Relaxed structures from a DFT study of AlMe2Cl adsorbed on bare bixbyite In2O3(111)

They can include metastable forms and reference structures, such as a clean host or a free molecule. Learned potentials proposed many of the starting structures, and made any amorphous part.

A slab (AlC2ClH6In48O72), relaxed in r2SCAN+rVV10 with the first 40 atoms held:
130
Lattice="14.3236 0 0 -7.1618 12.4046 0 0 0 29" pbc="T T F"
O -0.072 6.263 5
O 1.769 9.211 5
O -1.705 9.331 5
O 3.417 6.011 5.369
O -3.668 6.436 5.37
O 0.243 12.359 5.369
O 10.505 0.03 5.508
O 8.788 2.981 5.468
O 1.933 3.287 5.507
O 5.347 3.3 5.468
O 7.343 6.12 5.468
O 9.039 9.083 5.508
In -0.003 8.268 5.784
In 6.966 1.944 5.857
In 9.152 5.06 5.857
In 5.36 5.396 5.857
In -1.804 5.543 5.966
In 3.259 8.071 5.965
In -1.462 11.191 5.966
In 10.611 2.016 6.104
In 3.6 2.203 6.105
In 1.517 5.307 6.093
In 7.268 8.181 6.105
In -3.327 8.433 6.094
In 1.802 11.065 6.093
In 0.326 2.225 6.333
In -5.4 11.005 6.333
In 5.066 11.575 6.333
O 1.904 0.682 6.372
O 12.775 1.308 6.37
O 6.798 10.41 6.373
O 5.116 0.781 6.595
O 11.085 4.04 6.595
O 5.277 7.579 6.595
O -0.346 4.232 6.854
O 3.665 9.989 6.854
O -3.326 10.585 6.854
O 1.596 7.308 7.069
O -1.633 7.364 7.07
O 0.03 10.133 7.069
O 7.221 2.196 7.955
O 5.448 5.048 7.954
O 8.802 5.14 7.953
O 10.516 1.808 8.231
O 3.469 2.39 8.231
O 7.488 8.204 8.235
O 1.931 4.867 8.367
O -3.914 8.294 8.357
O 1.974 11.633 8.377
O 0.31 1.987 8.469
O -5.599 11.145 8.464
O 5.294 11.671 8.475
In 5.358 1.298 8.745
In 2.045 0.828 8.807
In 12.579 1.359 8.815
In 10.529 3.983 8.757
In 5.603 7.127 8.756
In 6.869 10.217 8.863
In -0.004 4.138 8.971
In 7.156 4.129 8.971
In -3.582 10.332 8.964
In 3.58 10.333 8.98
In 1.737 6.91 9.118
In -2.05 7.444 9.126
In 0.288 10.444 9.13
In 8.717 1.135 9.192
In 3.791 4.286 9.188
In 8.973 6.96 9.165
O -0.307 6.275 9.473
O 1.873 8.995 9.489
O -1.592 9.544 9.518
O -1.931 3.391 9.575
O 5.2 9.039 9.602
O -3.249 12.392 9.551
O 6.83 0.065 9.71
O 10.856 5.869 9.703
O 3.801 6.463 9.711
O 5.509 3.113 9.985
O 8.864 3.206 9.985
O 7.083 6.055 9.977
O 1.627 0.872 10.876
O 12.709 0.955 10.864
O 7.201 10.529 10.931
O 0.338 4.027 11.092
O -3.895 10.159 11.067
O 3.495 10.675 11.104
O 3.23 4.227 11.345
O 9.188 7.448 11.273
O 9.044 0.679 11.352
O -1.919 7.569 11.517
In -0.334 6.041 11.609
O 1.541 6.955 11.58
In 2.079 9.098 11.627
O 0.333 10.243 11.602
In -1.837 9.644 11.684
In 7.061 0.065 11.84
In -1.533 2.965 11.848
In 10.717 6.082 11.85
In 3.704 6.251 11.842
In -3.792 12.281 11.766
In 5.37 9.591 11.867
In 11.054 0.187 11.984
In 1.794 2.726 11.971
In 8.681 9.39 12.018
In 14.293 0.009 12.101
In 8.957 2.867 12.088
In 5.173 3.209 12.086
In 7.355 6.302 12.077
O -1.939 4.981 12.433
O 3.812 8.235 12.44
O -1.892 11.603 12.416
O 6.974 2.136 12.468
O 8.975 4.96 12.47
O 5.526 5.282 12.476
O 3.657 1.837 12.557
O 10.902 2.247 12.576
O 6.924 8.292 12.573
O 0.066 1.986 12.93
O 5.405 11.458 12.937
O -5.436 11.407 13.036
Cl -3.886 8.95 14.021
Al -5.031 10.987 14.738
H -2.785 12.248 14.841
H 7.208 9.522 15.079
C -3.641 12.114 15.508
H 3.133 0.707 15.736
C 7.729 10.286 15.666
H 7.001 11.079 15.863
H -3.264 11.695 16.447
H 7.988 9.835 16.628

A slab (AlC2ClH6In48O72), relaxed in r2SCAN+rVV10 with the first 40 atoms held:
130
Lattice="14.3236 0 0 -7.1618 12.4046 0 0 0 29" pbc="T T F"
O -0.072 6.263 5
O 1.769 9.211 5
O -1.705 9.331 5
O 3.417 6.011 5.369
O -3.668 6.436 5.37
O 0.243 12.359 5.369
O 10.505 0.03 5.508
O 8.788 2.981 5.468
O 1.933 3.287 5.507
O 5.347 3.3 5.468
O 7.343 6.12 5.468
O 9.039 9.083 5.508
In -0.003 8.268 5.784
In 6.966 1.944 5.857
In 9.152 5.06 5.857
In 5.36 5.396 5.857
In -1.804 5.543 5.966
In 3.259 8.071 5.965
In -1.462 11.191 5.966
In 10.611 2.016 6.104
In 3.6 2.203 6.105
In 1.517 5.307 6.093
In 7.268 8.181 6.105
In -3.327 8.433 6.094
In 1.802 11.065 6.093
In 0.326 2.225 6.333
In -5.4 11.005 6.333
In 5.066 11.575 6.333
O 1.904 0.682 6.372
O 12.775 1.308 6.37
O 6.798 10.41 6.373
O 5.116 0.781 6.595
O 11.085 4.04 6.595
O 5.277 7.579 6.595
O -0.346 4.232 6.854
O 3.665 9.989 6.854
O -3.326 10.585 6.854
O 1.596 7.308 7.069
O -1.633 7.364 7.07
O 0.03 10.133 7.069
O 7.221 2.197 7.955
O 5.448 5.048 7.954
O 8.802 5.14 7.953
O 10.516 1.809 8.231
O 3.469 2.39 8.231
O 7.488 8.205 8.235
O 1.931 4.867 8.367
O -3.914 8.294 8.357
O 1.975 11.633 8.377
O 0.31 1.987 8.469
O -5.599 11.145 8.464
O 5.294 11.671 8.475
In 5.358 1.298 8.745
In 2.046 0.828 8.808
In 12.579 1.359 8.815
In 10.529 3.983 8.757
In 5.603 7.127 8.756
In 6.869 10.217 8.863
In -0.004 4.138 8.971
In 7.156 4.129 8.971
In -3.583 10.332 8.964
In 3.58 10.333 8.98
In 1.737 6.91 9.118
In -2.05 7.444 9.126
In 0.288 10.445 9.13
In 8.717 1.136 9.192
In 3.791 4.286 9.188
In 8.973 6.96 9.165
O -0.307 6.275 9.473
O 1.873 8.995 9.489
O -1.591 9.544 9.517
O -1.931 3.391 9.575
O 5.201 9.039 9.602
O -3.249 12.392 9.551
O 6.83 0.065 9.71
O 10.857 5.869 9.704
O 3.801 6.463 9.711
O 5.509 3.113 9.985
O 8.864 3.207 9.985
O 7.083 6.055 9.977
O 1.628 0.872 10.876
O 12.709 0.955 10.864
O 7.201 10.53 10.932
O 0.338 4.027 11.092
O -3.895 10.159 11.068
O 3.495 10.675 11.104
O 3.23 4.227 11.345
O 9.188 7.448 11.272
O 9.044 0.679 11.352
O -1.92 7.569 11.518
In -0.334 6.041 11.609
O 1.541 6.955 11.58
In 2.08 9.098 11.627
O 0.334 10.243 11.602
In -1.836 9.644 11.683
In 7.062 0.065 11.84
In -1.533 2.965 11.848
In 3.704 6.251 11.843
In -3.792 12.281 11.766
In 10.717 6.083 11.85
In 5.37 9.591 11.867
In 11.054 0.187 11.984
In 1.794 2.726 11.971
In 8.681 9.39 12.018
In 14.293 0.009 12.102
In 8.958 2.867 12.088
In 5.173 3.209 12.086
In 7.355 6.302 12.077
O -1.94 4.981 12.433
O 3.812 8.235 12.44
O -1.891 11.603 12.416
O 6.974 2.136 12.468
O 8.975 4.961 12.47
O 5.526 5.282 12.476
O 3.657 1.837 12.558
O 10.902 2.247 12.576
O 6.924 8.292 12.573
O 0.066 1.986 12.93
O 5.405 11.458 12.937
O -5.435 11.408 13.036
Cl -3.903 8.943 14.027
Al -5.031 10.991 14.739
H -2.77 12.222 14.832
H 7.194 9.549 15.094
C -3.624 12.1 15.504
H 3.166 0.698 15.735
C 7.721 10.316 15.672
H 7 11.12 15.853
H -3.247 11.674 16.439
H 7.97 9.877 16.642

A slab (AlC2ClH6In48O72), relaxed in r2SCAN+rVV10 with the first 40 atoms held:
130
Lattice="14.3236 0 0 -7.1618 12.4046 0 0 0 29" pbc="T T F"
O -0.072 6.263 5
O 1.769 9.211 5
O -1.705 9.331 5
O 3.417 6.011 5.369
O -3.668 6.436 5.37
O 0.243 12.359 5.369
O 10.505 0.03 5.508
O 8.788 2.981 5.468
O 1.933 3.287 5.507
O 5.347 3.3 5.468
O 7.343 6.12 5.468
O 9.039 9.083 5.508
In -0.003 8.268 5.784
In 6.966 1.944 5.857
In 9.152 5.06 5.857
In 5.36 5.396 5.857
In -1.804 5.543 5.966
In 3.259 8.071 5.965
In -1.462 11.191 5.966
In 10.611 2.016 6.104
In 3.6 2.203 6.105
In 1.517 5.307 6.093
In 7.268 8.181 6.105
In -3.327 8.433 6.094
In 1.802 11.065 6.093
In 0.326 2.225 6.333
In -5.4 11.005 6.333
In 5.066 11.575 6.333
O 1.904 0.682 6.372
O 12.775 1.308 6.37
O 6.798 10.41 6.373
O 5.116 0.781 6.595
O 11.085 4.04 6.595
O 5.277 7.579 6.595
O -0.346 4.232 6.854
O 3.665 9.989 6.854
O -3.326 10.585 6.854
O 1.596 7.308 7.069
O -1.633 7.364 7.07
O 0.03 10.133 7.069
O 7.222 2.194 7.954
O 5.467 5.053 7.953
O 8.806 5.156 7.956
O 10.514 1.81 8.23
O 3.469 2.382 8.235
O 7.495 8.203 8.232
O 1.932 4.869 8.357
O -3.905 8.298 8.378
O 1.976 11.644 8.367
O 0.304 1.982 8.464
O -5.597 11.154 8.475
O 5.28 11.681 8.47
In 10.515 3.991 8.745
In 5.344 1.289 8.756
In 12.578 1.358 8.807
In 5.605 7.127 8.758
In 6.853 10.215 8.814
In 2.035 0.84 8.863
In 0 4.137 8.963
In 7.164 4.133 8.97
In -3.581 10.339 8.981
In 3.575 10.333 8.97
In 1.735 6.907 9.126
In -2.032 7.431 9.131
In 0.304 10.453 9.118
In 8.711 1.14 9.187
In 3.804 4.291 9.164
In 8.977 6.981 9.194
O -1.95 3.395 9.55
O -0.312 6.254 9.518
O 1.876 9.002 9.473
O -1.57 9.529 9.49
O 5.186 9.037 9.575
O -3.272 12.389 9.603
O 6.82 0.06 9.711
O 10.848 5.881 9.713
O 3.809 6.468 9.703
O 5.533 3.107 9.976
O 8.867 3.214 9.983
O 7.11 6.073 9.986
O 1.599 0.971 10.932
O 12.75 0.975 10.877
O 7.138 10.53 10.864
O 0.307 3.951 11.064
O -3.836 10.094 11.105
O 3.5 10.684 11.092
O 9.041 0.684 11.344
O 3.274 4.233 11.272
O 9.21 7.491 11.356
O 1.563 6.959 11.514
O -1.879 7.571 11.604
In 2.092 9.096 11.608
In -1.762 9.655 11.628
O 0.362 10.262 11.58
In -0.274 5.99 11.686
In 7.052 0.081 11.842
In -1.583 2.982 11.763
In 10.734 6.08 11.843
In 3.692 6.241 11.85
In 5.355 9.595 11.847
In -3.835 12.26 11.868
In 11.06 0.191 11.97
In 1.845 2.823 12.016
In 8.63 9.479 11.984
In 8.949 2.876 12.084
In 5.182 3.22 12.075
In 7.358 6.324 12.088
In 7.163 12.375 12.102
O -1.942 4.963 12.42
O 3.813 8.236 12.433
O -1.882 11.588 12.441
O 6.978 2.144 12.476
O 8.981 4.97 12.469
O 5.535 5.293 12.469
O 3.675 1.851 12.574
O 10.896 2.25 12.554
O 6.922 8.319 12.575
O -5.47 11.358 12.938
O 5.404 11.47 12.929
O -0.004 2 13.037
Cl 1.351 4.581 14.008
Al 0.138 2.578 14.735
H 11.922 2.996 14.852
H 2.438 1.48 15.087
C -1.543 3.218 15.493
C 1.526 1.591 15.683
H -1.539 4.299 15.655
H 1.186 0.579 15.925
H 12.59 2.746 16.462
H 1.808 2.072 16.624

A slab (AlC2ClH6In48O72), relaxed in r2SCAN+rVV10 with the first 40 atoms held:
130
Lattice="14.3236 0 0 -7.1618 12.4046 0 0 0 29" pbc="T T F"
O -0.072 6.263 5
O 1.769 9.211 5
O -1.705 9.331 5
O 3.417 6.011 5.369
O -3.668 6.436 5.37
O 0.243 12.359 5.369
O 10.505 0.03 5.508
O 8.788 2.981 5.468
O 1.933 3.287 5.507
O 5.347 3.3 5.468
O 7.343 6.12 5.468
O 9.039 9.083 5.508
In -0.003 8.268 5.784
In 6.966 1.944 5.857
In 9.152 5.06 5.857
In 5.36 5.396 5.857
In -1.804 5.543 5.966
In 3.259 8.071 5.965
In -1.462 11.191 5.966
In 10.611 2.016 6.104
In 3.6 2.203 6.105
In 1.517 5.307 6.093
In 7.268 8.181 6.105
In -3.327 8.433 6.094
In 1.802 11.065 6.093
In 0.326 2.225 6.333
In -5.4 11.005 6.333
In 5.066 11.575 6.333
O 1.904 0.682 6.372
O 12.775 1.308 6.37
O 6.798 10.41 6.373
O 5.116 0.781 6.595
O 11.085 4.04 6.595
O 5.277 7.579 6.595
O -0.346 4.232 6.854
O 3.665 9.989 6.854
O -3.326 10.585 6.854
O 1.596 7.308 7.069
O -1.633 7.364 7.07
O 0.03 10.133 7.069
O 7.22 2.2 7.953
O 5.445 5.048 7.954
O 8.805 5.146 7.954
O 10.518 1.812 8.229
O 3.468 2.386 8.233
O 7.487 8.204 8.236
O 1.928 4.868 8.369
O -3.918 8.3 8.37
O 1.982 11.64 8.368
O 0.311 1.988 8.471
O -5.598 11.143 8.469
O 5.298 11.672 8.474
In 5.352 1.292 8.749
In 2.046 0.827 8.82
In 12.58 1.36 8.812
In 10.528 3.987 8.754
In 5.6 7.127 8.754
In 6.871 10.216 8.87
In -0.005 4.14 8.973
In 7.154 4.128 8.966
In -3.596 10.333 8.984
In 3.584 10.337 8.975
In 1.735 6.91 9.119
In -2.055 7.444 9.119
In 0.303 10.452 9.121
In 8.719 1.142 9.183
In 3.789 4.284 9.19
In 8.968 6.966 9.175
O -0.316 6.283 9.48
O 1.88 8.995 9.478
O -1.587 9.541 9.489
O -1.934 3.396 9.573
O 5.197 9.039 9.596
O -3.252 12.38 9.566
O 6.836 0.068 9.699
O 10.857 5.875 9.705
O 3.801 6.462 9.712
O 5.508 3.111 9.984
O 8.866 3.213 9.982
O 7.084 6.052 9.971
O 1.631 0.874 10.883
O 12.704 0.958 10.86
O 7.202 10.523 10.937
O 0.334 4.037 11.092
O -3.879 10.133 11.127
O 3.494 10.679 11.096
O 9.05 0.688 11.343
O 3.223 4.229 11.341
O 9.188 7.449 11.293
In -0.339 6.049 11.614
O 1.536 6.958 11.571
O -1.923 7.593 11.569
In 2.086 9.096 11.617
In -1.779 9.671 11.626
O 0.358 10.257 11.567
In 7.072 0.088 11.831
In -1.535 2.97 11.844
In 10.709 6.07 11.844
In 3.7 6.25 11.843
In -3.795 12.277 11.816
In 5.359 9.591 11.855
In 11.053 0.19 11.984
In 1.79 2.728 11.975
In 14.285 0.017 12.102
In 8.961 2.871 12.086
In 5.168 3.205 12.087
In 7.338 6.29 12.068
In 8.662 9.383 12.063
O -1.946 4.986 12.431
O 3.802 8.233 12.442
O -1.867 11.611 12.373
O 6.98 2.149 12.462
O 8.967 4.961 12.476
O 5.516 5.274 12.477
O 6.877 8.268 12.54
O 3.653 1.846 12.56
O 10.902 2.252 12.575
O 0.054 1.998 12.924
O 5.398 11.456 12.932
O -5.469 11.444 13.028
H -3.693 8.459 13.731
H 8.999 7.883 14.185
C -4.633 8.73 14.231
Al -5.171 10.737 14.644
H -4.349 8.758 15.295
H 6.735 10.319 15.347
Cl -3.308 11.562 15.334
C 7.609 10.78 15.82
H 7.328 11.809 16.062
H 7.783 10.262 16.767

A slab (AlC2ClH6In48O72), relaxed in r2SCAN+rVV10 with the first 40 atoms held:
130
Lattice="14.3236 0 0 -7.1618 12.4046 0 0 0 29" pbc="T T F"
O -0.072 6.263 5
O 1.769 9.211 5
O -1.705 9.331 5
O 3.417 6.011 5.369
O -3.668 6.436 5.37
O 0.243 12.359 5.369
O 10.505 0.03 5.508
O 8.788 2.981 5.468
O 1.933 3.287 5.507
O 5.347 3.3 5.468
O 7.343 6.12 5.468
O 9.039 9.083 5.508
In -0.003 8.268 5.784
In 6.966 1.944 5.857
In 9.152 5.06 5.857
In 5.36 5.396 5.857
In -1.804 5.543 5.966
In 3.259 8.071 5.965
In -1.462 11.191 5.966
In 10.611 2.016 6.104
In 3.6 2.203 6.105
In 1.517 5.307 6.093
In 7.268 8.181 6.105
In -3.327 8.433 6.094
In 1.802 11.065 6.093
In 0.326 2.225 6.333
In -5.4 11.005 6.333
In 5.066 11.575 6.333
O 1.904 0.682 6.372
O 12.775 1.308 6.37
O 6.798 10.41 6.373
O 5.116 0.781 6.595
O 11.085 4.04 6.595
O 5.277 7.579 6.595
O -0.346 4.232 6.854
O 3.665 9.989 6.854
O -3.326 10.585 6.854
O 1.596 7.308 7.069
O -1.633 7.364 7.07
O 0.03 10.133 7.069
O 7.244 2.202 7.958
O 5.452 5.04 7.965
O 8.809 5.15 7.964
O 10.517 1.817 8.236
O 3.479 2.376 8.249
O 7.488 8.203 8.249
O 1.931 4.869 8.382
O -3.916 8.304 8.413
O 1.968 11.642 8.389
O 0.311 1.975 8.502
O -5.588 11.135 8.492
O 5.283 11.674 8.48
In 5.394 1.311 8.717
In 5.598 7.11 8.744
In 2.057 0.824 8.765
In 12.564 1.368 8.781
In 10.537 3.991 8.753
In 6.848 10.214 8.779
In -0.004 4.148 8.975
In 7.167 4.131 8.976
In -3.597 10.317 8.98
In 3.561 10.345 8.972
In 1.746 6.919 9.116
In -2.043 7.436 9.121
In 0.28 10.46 9.121
In 8.722 1.151 9.192
In 3.796 4.283 9.192
In 8.97 6.951 9.181
O -0.305 6.294 9.515
O 1.871 9.012 9.522
O -3.207 12.361 9.51
O -1.928 3.382 9.604
O 5.188 9.04 9.579
O -1.623 9.553 9.565
O 6.825 0.069 9.746
O 10.866 5.876 9.725
O 3.805 6.466 9.736
O 5.524 3.102 10
O 8.879 3.224 10.007
O 7.094 6.06 9.994
O 1.729 0.807 10.906
O 12.651 0.918 10.854
O 7.145 10.574 10.892
O 0.346 4.026 11.104
O 3.546 10.687 11.149
O 9.066 0.697 11.34
O 3.251 4.206 11.349
O 9.216 7.469 11.328
O -3.959 10.273 11.31
In 3.61 0.003 11.629
O 1.553 6.949 11.62
O -1.93 7.588 11.641
O 0.364 10.267 11.633
In -0.32 6.046 11.652
In 2.071 9.085 11.66
In 5.32 9.508 11.748
In -1.754 9.652 11.703
In -1.538 2.977 11.847
In -0.034 0.066 11.891
In 7.118 0.078 11.875
In 10.736 6.056 11.861
In 3.687 6.237 11.867
In 8.566 9.381 11.922
In 11.021 0.197 12
In 1.818 2.742 11.969
In 8.978 2.879 12.108
In 5.216 3.228 12.104
In 7.351 6.261 12.089
O 7.003 2.14 12.508
O -1.921 4.969 12.466
O 8.993 4.969 12.511
O 5.52 5.29 12.52
O 3.804 8.231 12.473
O 6.882 8.276 12.506
O -1.831 11.597 12.495
O 3.686 1.85 12.606
O 10.924 2.225 12.623
O 0.083 1.933 12.856
O 5.464 11.396 13.023
O -6.251 11.036 13.586
H -4.191 11.123 13.95
C -5.13 11.464 14.399
H 2.037 0.146 14.491
Al 6.386 11.018 14.509
H 5.424 8.642 14.804
C 6.03 9.327 15.4
H -5.203 11.031 15.399
H 6.958 8.795 15.633
Cl 13.624 0.305 15.806
H 5.515 9.503 16.348
